Relaxed surfaces of Pd3In5 (R-3m)

Miller indices refer to the conventional cell with roughly a = 4.5 Å, c = 27.8 Å. A slab's termination, or an adsorbate's site, needn't be the most stable one. Unless it was free, the lattice is the bulk crystal's, which may come from another functional.

A (10-14) slab (15 In and 9 Pd atoms), relaxed in RPBE:
24
Lattice="4.641 0 0 0 10.926 0 0 0 24.0616" pbc="T T F"
In 0 2.597 7.397
Pd 2.32 4.088 7.937
In 2.32 9.423 8.001
In 0 5.671 8.239
Pd 0 0.028 8.589
In 2.32 1.5 9.233
Pd 2.32 6.883 9.249
In 0 8.493 9.936
In 2.32 4.415 10.672
Pd 0 5.992 11.249
In 0 0.437 11.39
Pd 2.32 1.971 12.031
In 2.32 7.434 12.031
In 0 3.505 12.672
Pd 0 8.876 12.812
In 2.32 10.454 13.389
In 0 6.376 14.126
In 2.32 2.442 14.829
Pd 2.32 7.985 14.813
Pd 0 3.914 15.472
In 0 9.197 15.823
In 2.32 5.446 16.061
Pd 2.32 10.78 16.125
In 0 1.345 16.664

A (10-14) slab with C added as an adsorbate (1 C, 30 In and 18 Pd atoms), relaxed in RPBE with the first 32 atoms held:
49
Lattice="9.282 0 0 0 10.926 0 0 0 24.0616" pbc="T T F"
In 0 2.597 6.147
In 4.641 2.597 6.147
Pd 2.32 4.088 6.687
Pd 6.961 4.088 6.687
In 2.32 9.423 6.751
In 6.961 9.423 6.751
In 0 5.671 6.989
In 4.641 5.671 6.989
Pd 0 0.028 7.339
Pd 4.641 0.028 7.339
In 2.32 1.5 7.983
In 6.961 1.5 7.983
Pd 2.32 6.883 7.999
Pd 6.961 6.883 7.999
In 0 8.493 8.686
In 4.641 8.493 8.686
In 2.32 4.415 9.422
In 6.961 4.415 9.422
Pd 0 5.992 9.999
Pd 4.641 5.992 9.999
In 0 0.437 10.14
In 4.641 0.437 10.14
Pd 2.32 1.971 10.781
Pd 6.961 1.971 10.781
In 2.32 7.434 10.781
In 6.961 7.434 10.781
In 0 3.505 11.422
In 4.641 3.505 11.422
Pd 0 8.876 11.562
Pd 4.641 8.876 11.562
In 2.32 10.454 12.139
In 6.961 10.454 12.139
In 0.007 6.369 12.883
In 4.634 6.369 12.883
In 2.32 2.61 13.486
Pd 2.32 7.929 13.527
In 6.961 2.473 13.599
Pd 6.961 7.966 13.569
Pd 4.68 3.959 14.265
Pd 9.243 3.959 14.265
In 4.734 9.21 14.607
In 9.189 9.21 14.607
In 2.32 5.509 14.918
In 6.961 5.49 14.908
Pd 2.32 10.394 14.928
Pd 6.961 10.904 14.915
C 2.32 1.402 15.426
In 0.048 1.436 15.623
In 4.593 1.436 15.623

A (10-14) slab with C added as an adsorbate (1 C, 30 In and 18 Pd atoms), relaxed in RPBE with the first 32 atoms held:
49
Lattice="9.282 0 0 0 10.926 0 0 0 24.0616" pbc="T T F"
In 0 2.597 6.147
In 4.641 2.597 6.147
Pd 2.32 4.088 6.687
Pd 6.961 4.088 6.687
In 2.32 9.423 6.751
In 6.961 9.423 6.751
In 0 5.671 6.989
In 4.641 5.671 6.989
Pd 0 0.028 7.339
Pd 4.641 0.028 7.339
In 2.32 1.5 7.983
In 6.961 1.5 7.983
Pd 2.32 6.883 7.999
Pd 6.961 6.883 7.999
In 0 8.493 8.686
In 4.641 8.493 8.686
In 2.32 4.415 9.422
In 6.961 4.415 9.422
Pd 0 5.992 9.999
Pd 4.641 5.992 9.999
In 0 0.437 10.14
In 4.641 0.437 10.14
Pd 2.32 1.971 10.781
Pd 6.961 1.971 10.781
In 2.32 7.434 10.781
In 6.961 7.434 10.781
In 0 3.505 11.422
In 4.641 3.505 11.422
Pd 0 8.876 11.562
Pd 4.641 8.876 11.562
In 2.32 10.454 12.139
In 6.961 10.454 12.139
In 0 6.339 12.817
In 4.641 6.364 12.884
In 2.213 2.44 13.602
In 7.069 2.44 13.602
Pd 2.371 7.987 13.561
Pd 6.911 7.987 13.561
Pd 4.641 3.875 14.222
Pd 0 4.035 14.292
In 4.641 9.374 14.46
In 0 8.747 14.693
In 2.357 5.458 14.828
In 6.925 5.458 14.828
Pd 2.007 10.843 14.878
Pd 7.274 10.843 14.878
In 4.641 1.301 15.249
C 0 10.903 15.29
In 0 2.052 16.186

A (10-14) slab (30 In and 18 Pd atoms), relaxed in RPBE with the first 32 atoms held:
48
Lattice="9.282 0 0 0 10.926 0 0 0 24.0616" pbc="T T F"
In 0 2.597 6.147
In 4.641 2.597 6.147
Pd 2.32 4.088 6.687
Pd 6.961 4.088 6.687
In 2.32 9.423 6.751
In 6.961 9.423 6.751
In 0 5.671 6.989
In 4.641 5.671 6.989
Pd 0 0.028 7.339
Pd 4.641 0.028 7.339
In 2.32 1.5 7.983
In 6.961 1.5 7.983
Pd 2.32 6.883 7.999
Pd 6.961 6.883 7.999
In 0 8.493 8.686
In 4.641 8.493 8.686
In 2.32 4.415 9.422
In 6.961 4.415 9.422
Pd 0 5.992 9.999
Pd 4.641 5.992 9.999
In 0 0.437 10.14
In 4.641 0.437 10.14
Pd 2.32 1.971 10.781
Pd 6.961 1.971 10.781
In 2.32 7.434 10.781
In 6.961 7.434 10.781
In 0 3.505 11.422
In 4.641 3.505 11.422
Pd 0 8.876 11.562
Pd 4.641 8.876 11.562
In 2.32 10.454 12.139
In 6.961 10.454 12.139
In 0 6.372 12.892
In 4.641 6.372 12.892
In 2.32 2.448 13.585
In 6.961 2.448 13.586
Pd 2.32 7.971 13.571
Pd 6.961 7.97 13.571
Pd 0 3.911 14.24
Pd 4.641 3.911 14.24
In 0 9.179 14.592
In 4.641 9.179 14.592
In 2.32 5.435 14.844
In 6.961 5.435 14.843
Pd 2.32 10.767 14.872
Pd 6.961 10.767 14.872
In 0 1.343 15.435
In 4.641 1.343 15.435

A (10-14) slab with CH3 added as an adsorbate (1 C, 3 H, 30 In and 18 Pd atoms), relaxed in RPBE with the first 32 atoms held:
52
Lattice="9.282 0 0 0 10.926 0 0 0 24.0616" pbc="T T F"
In 0 2.597 6.147
In 4.641 2.597 6.147
Pd 2.32 4.088 6.687
Pd 6.961 4.088 6.687
In 2.32 9.423 6.751
In 6.961 9.423 6.751
In 0 5.671 6.989
In 4.641 5.671 6.989
Pd 0 0.028 7.339
Pd 4.641 0.028 7.339
In 2.32 1.5 7.983
In 6.961 1.5 7.983
Pd 2.32 6.883 7.999
Pd 6.961 6.883 7.999
In 0 8.493 8.686
In 4.641 8.493 8.686
In 2.32 4.415 9.422
In 6.961 4.415 9.422
Pd 0 5.992 9.999
Pd 4.641 5.992 9.999
In 0 0.437 10.14
In 4.641 0.437 10.14
Pd 2.32 1.971 10.781
Pd 6.961 1.971 10.781
In 2.32 7.434 10.781
In 6.961 7.434 10.781
In 0 3.505 11.422
In 4.641 3.505 11.422
Pd 0 8.876 11.562
Pd 4.641 8.876 11.562
In 2.32 10.454 12.139
In 6.961 10.454 12.139
In 4.699 6.377 12.931
In 9.224 6.377 12.931
In 2.32 2.44 13.578
In 6.961 2.513 13.587
Pd 2.32 7.97 13.565
Pd 6.961 7.988 13.558
Pd 0.01 3.909 14.196
Pd 4.631 3.909 14.196
In 4.643 9.189 14.587
In 9.28 9.189 14.587
In 2.32 5.434 14.802
Pd 2.32 10.772 14.872
Pd 6.961 10.792 14.868
In 6.961 5.491 15.022
In 4.647 1.355 15.412
In 9.276 1.355 15.412
C 6.961 5.665 17.242
H 6.063 6.211 17.556
H 7.86 6.211 17.556
H 6.961 4.659 17.678
